Relaxed structures: R-3m RbLuS2(0001) on F-43m ZnS(111)A

4 cells of RbLuS2(0001) on 4 of ZnS(111)A, with [2-1-10] along [10-1]; the film is strained by −3.8% and −3.8% in the plane and +2.6% along its normal. The learned potential PET-MAD placed the film on the substrate, for up to three pairs of terminations. DFT then relaxed up to 6 Å on each side of the interface, with the rest of the substrate held and the rest of the film rigid, and the same atoms of each slab alone.

The interface (12 Lu, 12 Rb, 56 S and 32 Zn atoms), relaxed in r2SCAN+rVV10:
112
Lattice="7.595 0 0 -3.7975 6.5775 0 0 0 64" pbc="T T F"
Zn -0.002 6.574 7.753
S 3.798 4.388 8.486
S 1.969 1.057 8.571
S 5.622 1.058 8.563
S 0.003 4.468 8.584
Zn -0.002 2.191 9.154
Zn 3.796 2.352 9.466
Zn -2.036 5.405 9.471
Zn 2.04 5.409 9.469
S 0 2.194 11.562
S 3.797 2.2 11.765
S -1.904 5.479 11.771
S 1.905 5.481 11.767
Zn 0.001 0.033 12.481
Zn 3.798 0.003 12.487
Zn -1.873 3.274 12.48
Zn 1.873 3.276 12.479
S 0 0 14.806
S 3.798 0 14.806
S -1.899 3.289 14.806
S 1.899 3.289 14.806
Zn 1.899 1.096 15.581
Zn 5.696 1.096 15.581
Zn 0 4.385 15.581
Zn 3.797 4.385 15.581
S 1.899 1.096 17.907
S 5.696 1.096 17.907
S 0 4.385 17.907
S 3.797 4.385 17.907
Zn 0 2.192 18.682
Zn 3.797 2.192 18.682
Zn -1.899 5.481 18.682
Zn 1.899 5.481 18.682
S 0 2.192 21.007
S 3.797 2.192 21.007
S -1.899 5.481 21.007
S 1.899 5.481 21.007
Zn 0 0 21.782
Zn 3.798 0 21.782
Zn -1.899 3.289 21.782
Zn 1.899 3.289 21.782
S 0 0 24.108
S 3.798 0 24.108
S -1.899 3.289 24.108
S 1.899 3.289 24.108
Zn 1.899 1.096 24.883
Zn 5.696 1.096 24.883
Zn 0 4.385 24.883
Zn 3.797 4.385 24.883
S 1.897 1.091 27.219
S 5.697 1.097 27.21
S 0.002 4.386 27.243
S 3.803 4.391 27.219
Zn 3.8 2.192 27.945
Zn -0.006 2.168 28.018
Zn -1.911 5.49 28.048
Zn 1.919 5.501 28.02
S 3.804 2.191 30.342
Zn 1.787 3.355 30.297
S 0.002 2.034 30.369
S -2.026 5.558 30.392
S 2.041 5.562 30.371
Zn -1.782 3.354 30.547
Zn 0.005 6.447 30.548
Rb 0.069 0.01 33.396
Rb 1.985 3.296 33.537
S 1.975 1.095 35.609
S 5.75 1.12 35.58
S 0.049 4.412 35.592
S 3.884 4.401 35.611
Lu 0.053 2.213 37.077
Lu 3.879 2.2 37.086
Lu -1.819 5.491 37.096
Lu 1.955 5.508 37.078
S 0.068 0.017 38.59
S 3.867 0.018 38.6
S -1.832 3.303 38.6
S 1.968 3.304 38.584
Rb 1.968 1.112 40.969
Rb 5.765 1.112 40.969
Rb 0.069 4.401 40.969
Rb 3.867 4.401 40.969
S 0.069 2.207 43.371
S 3.867 2.207 43.371
S -1.829 5.496 43.371
S 1.968 5.496 43.371
Lu 0.069 0.016 44.871
Lu 3.866 0.016 44.871
Lu -1.83 3.304 44.871
Lu 1.968 3.304 44.871
S 1.967 1.112 46.371
S 5.765 1.112 46.371
S 0.069 4.401 46.371
S 3.866 4.401 46.371
Rb 0.069 2.208 48.77
Rb 3.867 2.208 48.77
Rb -1.83 5.497 48.77
Rb 1.968 5.497 48.77
S 0.067 0.014 51.117
S 3.869 0.011 51.109
S -1.828 3.3 51.109
S 1.966 3.303 51.117
Lu 1.98 1.1 52.631
Lu 5.755 1.113 52.627
Lu 0.058 4.402 52.627
Lu 3.879 4.389 52.631
S 0.054 2.213 54.13
S 3.881 2.198 54.135
S -1.815 5.487 54.135
S 1.953 5.502 54.13
Rb 0.079 0.009 56.245
Rb 1.978 3.298 56.245

The strained slab of R-3m RbLuS2(0001) alone (12 Lu, 12 Rb and 24 S atoms), relaxed in r2SCAN+rVV10:
48
Lattice="7.595 0 0 -3.7975 6.5775 0 0 0 35.84" pbc="T T F"
Rb 0.074 0.016 6.584
Rb 1.973 3.305 6.584
S 5.754 1.122 8.636
S 0.057 4.411 8.636
S 1.988 1.104 8.652
S 3.887 4.393 8.652
Lu 0.058 2.218 10.136
Lu 3.886 2.201 10.147
Lu -1.811 5.489 10.147
Lu 1.957 5.507 10.136
S 0.076 0.016 11.632
S 3.869 0.018 11.645
S -1.828 3.307 11.645
S 1.974 3.304 11.632
Rb 1.973 1.113 14.022
Rb 5.77 1.113 14.022
Rb 0.074 4.402 14.022
Rb 3.872 4.402 14.022
S 0.074 2.208 16.424
S 3.872 2.208 16.424
S -1.825 5.497 16.424
S 1.973 5.497 16.424
Lu 0.074 0.017 17.924
Lu 3.871 0.017 17.924
Lu -1.825 3.306 17.924
Lu 1.972 3.306 17.924
S 1.972 1.113 19.423
S 5.77 1.113 19.423
S 0.074 4.402 19.423
S 3.871 4.402 19.423
Rb 0.074 2.21 21.822
Rb 3.872 2.21 21.822
Rb -1.825 5.498 21.822
Rb 1.973 5.498 21.822
S 0.072 0.016 24.169
S 3.874 0.013 24.161
S -1.823 3.302 24.161
S 1.971 3.304 24.169
Lu 1.985 1.101 25.684
Lu 5.76 1.115 25.68
Lu 0.064 4.403 25.68
Lu 3.884 4.39 25.684
S 0.059 2.215 27.183
S 3.886 2.2 27.187
S -1.81 5.488 27.187
S 1.958 5.504 27.183
Rb 0.084 0.011 29.297
Rb 1.983 3.3 29.297

The interface (12 Lu, 12 Rb, 56 S and 32 Zn atoms), relaxed in r2SCAN+rVV10:
112
Lattice="7.595 0 0 -3.7975 6.5775 0 0 0 64" pbc="T T F"
S 1.9 1.062 7.052
S -0.032 4.409 7.054
S 3.834 4.409 7.053
Zn -1.897 5.488 7.927
Zn 0.385 2.419 7.986
Zn 3.415 2.419 7.984
Zn 1.9 5.043 7.984
S -0.017 2.185 10.25
S 3.81 2.186 10.248
S 1.898 5.5 10.249
S -1.898 5.483 10.272
Zn -1.901 3.311 11.028
Zn 1.896 3.291 11.04
Zn -3.78 6.568 11.029
Zn -0.018 6.57 11.028
S 0 0 13.357
S 3.798 0 13.357
S -1.899 3.289 13.357
S 1.899 3.289 13.357
Zn 1.899 1.096 14.132
Zn 5.696 1.096 14.132
Zn 0 4.385 14.132
Zn 3.797 4.385 14.132
S 1.899 1.096 16.458
S 5.696 1.096 16.458
S 0 4.385 16.458
S 3.797 4.385 16.458
Zn 0 2.192 17.233
Zn 3.797 2.192 17.233
Zn -1.899 5.481 17.233
Zn 1.899 5.481 17.233
S 0 2.192 19.559
S 3.797 2.192 19.559
S -1.899 5.481 19.559
S 1.899 5.481 19.559
Zn 0 0 20.334
Zn 3.798 0 20.334
Zn -1.899 3.289 20.334
Zn 1.899 3.289 20.334
S 0 0 22.659
S 3.798 0 22.659
S -1.899 3.289 22.659
S 1.899 3.289 22.659
Zn 1.899 1.096 23.434
Zn 5.696 1.096 23.434
Zn 0 4.385 23.434
Zn 3.797 4.385 23.434
S 0.007 4.386 25.726
S 1.964 1.132 25.784
S 5.643 1.133 25.785
S 3.804 4.318 25.783
Zn 0.006 2.184 26.423
Zn -1.901 5.488 26.418
Zn 1.915 5.489 26.421
Zn 3.803 2.195 26.88
S 0.014 2.201 28.748
S -1.884 5.485 28.742
S 1.909 5.483 28.744
Zn 0.012 0.005 28.975
S 3.81 2.198 29.385
Zn -1.68 3.418 29.828
Zn 1.708 3.413 29.838
Zn 0.01 6.346 29.824
S 0.019 4.394 31.291
Rb -0.793 2.738 34.176
Rb 1.084 6.001 34.17
S 2.984 0.545 36.343
S 4.883 3.834 36.343
S 6.802 0.531 36.353
S 1.105 3.822 36.359
Lu 1.108 1.627 37.83
Lu 4.883 1.641 37.825
Lu -0.814 4.931 37.828
Lu 3.008 4.917 37.83
S -0.799 2.729 39.34
S 2.994 2.731 39.347
S -2.702 6.021 39.349
S 1.1 6.019 39.34
Rb 2.998 0.538 41.72
Rb 6.795 0.538 41.72
Rb 1.099 3.827 41.72
Rb 4.896 3.827 41.72
S 1.099 1.633 44.122
S 4.896 1.633 44.122
S -0.8 4.922 44.122
S 2.998 4.922 44.122
Lu -0.8 2.731 45.622
Lu 2.997 2.731 45.622
Lu -2.699 6.019 45.622
Lu 1.098 6.019 45.622
S 2.997 0.538 47.121
S 6.795 0.538 47.121
S 1.098 3.827 47.121
S 4.896 3.827 47.121
Rb 1.099 1.634 49.52
Rb 4.896 1.634 49.52
Rb -0.8 4.923 49.52
Rb 2.998 4.923 49.52
S -0.802 2.729 51.867
S 3 2.727 51.859
S -2.697 6.015 51.859
S 1.097 6.018 51.867
Lu 2.987 0.539 53.378
Lu 6.807 0.526 53.382
Lu 1.111 3.815 53.382
Lu 4.886 3.828 53.378
S 1.113 1.625 54.885
S 4.881 1.64 54.881
S -0.815 4.928 54.881
S 3.012 4.913 54.885
Rb -0.79 2.724 56.995
Rb 1.109 6.013 56.995
